Relaxed structures from a DFT study of the aqueous cleavage of the Si-Si bond of SiH(NH2)2-SiH3 (a cluster model of silicon-rich nitride) by HF2⁻; 3 further explicit waters

They can include metastable forms and fragments. Learned potentials proposed many of the starting structures.

The reactants' complex (2 F, 15 H, 2 N, 3 O and 2 Si atoms, charge -1, singlet), relaxed in B3LYP-D4 in a continuum of water:
24
pbc="F F F"
N 1.249 0.047 0.473
Si 0.445 -1.489 -0.073
N -1.244 -1.204 0.102
Si 1.199 -1.886 -2.263
F 0.295 2.091 -0.864
F 0.702 0.932 2.889
O -1.721 -0.079 2.761
O 0 3.16 1.578
O -1.838 1.037 -1.876
H 0.916 0.881 -0.112
H 2.271 0.007 0.375
H 0.855 -2.545 0.878
H -1.657 -0.539 -0.566
H -1.835 -2.035 0.168
H 0.765 -0.776 -3.151
H 0.602 -3.156 -2.753
H 2.681 -1.996 -2.314
H 1.046 0.323 1.488
H -0.823 0.323 2.893
H -1.65 -0.465 1.86
H 0.26 2.376 2.122
H 0.076 2.831 0.649
H -1.584 0.686 -2.742
H -1.009 1.473 -1.523

The products' complex (2 F, 15 H, 2 N, 3 O and 2 Si atoms, charge -1, singlet), relaxed in B3LYP-D4 in a continuum of water:
24
pbc="F F F"
N -1.939 1.216 1.122
Si -1.358 0.003 0.023
N -0.061 -0.601 1.397
Si 0.948 -2.154 -2.521
F -2.446 0.508 -1.219
F 1.872 1.322 1.887
O 2.921 0.764 -0.403
O 0.189 3.204 1.186
O -1.954 -1.572 0.036
H 2.158 0.624 -0.984
H -2.667 -1.715 -0.603
H -0.188 0.287 -0.844
H 0.646 0.132 1.631
H 0.463 -1.407 1.043
H 1.575 -3.236 -3.323
H -0.492 -2.064 -2.862
H 1.105 -2.46 -1.079
H 1.616 -0.867 -2.833
H 2.518 0.987 0.486
H -2.819 1.674 0.894
H -0.494 -0.905 2.275
H -1.869 1.076 2.128
H -0.608 2.633 1.097
H 0.884 2.549 1.466

An intermediate (2 F, 15 H, 2 N, 3 O and 2 Si atoms, charge -1, singlet), relaxed in B3LYP-D4 in a continuum of water:
24
pbc="F F F"
N 0.809 1.449 1.211
Si 0.6 -0.261 1.513
N -0.905 -0.251 0.126
Si -0.847 -1.039 3.205
F 1.953 -0.307 2.609
F 0.113 0.215 -2.475
O 1.051 -2.212 -2.202
O 2.063 1.639 -1.38
O -2.115 0.852 -3.65
H 1.353 1.959 1.906
H 0.001 2.006 0.938
H 1.248 -1.253 0.612
H -1.32 -1.184 0.043
H -1.677 0.388 0.34
H -0.725 -0.18 4.419
H -2.29 -1.057 2.827
H -0.498 -2.427 3.631
H -0.552 -0.008 -0.821
H 1.304 -2.231 -1.267
H 0.692 -1.293 -2.334
H 1.365 1.13 -1.863
H 1.736 1.617 -0.449
H -2.112 1.817 -3.736
H -1.25 0.633 -3.206

An intermediate (2 F, 15 H, 2 N, 3 O and 2 Si atoms, charge -1, singlet), relaxed in B3LYP-D4 in a continuum of water:
24
pbc="F F F"
N 0.631 1.269 -0.032
Si -0.399 0.661 -1.437
N -0.725 -1.093 -0.411
Si 1.521 -0.359 -2.552
F -1.843 1.264 -0.588
F -0.267 2.149 -2.333
O -0.681 -0.898 3.129
O -2.363 1.086 2.09
O 1.54 -0.577 1.623
H 1.458 1.753 -0.385
H 1.221 0.18 0.98
H -1.332 0.074 -2.494
H -1.489 -0.981 0.262
H -1.007 -1.836 -1.055
H 2.91 0.076 -2.162
H 1.594 -1.859 -2.436
H 1.5 -0.141 -4.04
H -1.019 -1.781 2.916
H 2.304 -0.218 2.098
H 0.135 1.958 0.54
H 0.081 -1.436 0.117
H -1.772 0.375 2.426
H 0.163 -0.815 2.609
H -2.16 1.151 1.133

An intermediate (2 F, 15 H, 2 N, 3 O and 2 Si atoms, charge -1, singlet), relaxed in B3LYP-D4 in a continuum of water:
24
pbc="F F F"
N 0.97 1.099 0.26
Si -0.27 2.2 -0.234
N -1.464 0.66 -0.615
Si 1.015 -1.462 -2.431
F -1.397 2.632 0.895
F 0.675 3.564 0.149
O 0.346 0.555 2.982
O 0.01 -2.917 0.437
O -1.597 -1.106 1.79
H 0.968 0.132 -0.072
H -1.028 -1.776 1.343
H -0.527 2.678 -1.609
H -1.607 0.04 0.203
H -2.388 0.986 -0.913
H 1.047 -2.363 -3.662
H 0.147 -0.358 -3.042
H 2.356 -0.771 -2.667
H 1.072 0.049 3.376
H -0.963 -0.561 2.306
H 1.923 1.456 0.284
H -1.098 0.077 -1.378
H 0.343 -2.465 -0.399
H 0.653 0.774 2.063
H 0.816 -3.123 0.936

A reactant or product on its own (8 H, 2 N and 2 Si atoms, singlet), relaxed in B3LYP-D4 in a continuum of water:
12
pbc="F F F"
N 1.444 -0.839 0.785
Si 0.416 -0.198 -0.449
N -0.822 -1.169 -1.168
Si -0.657 1.674 0.477
H 2.154 -1.53 0.542
H 1.065 -1.039 1.71
H 1.329 0.157 -1.566
H -0.563 -1.934 -1.792
H -1.645 -1.427 -0.624
H -1.557 1.269 1.593
H 0.324 2.65 1.025
H -1.489 2.384 -0.533
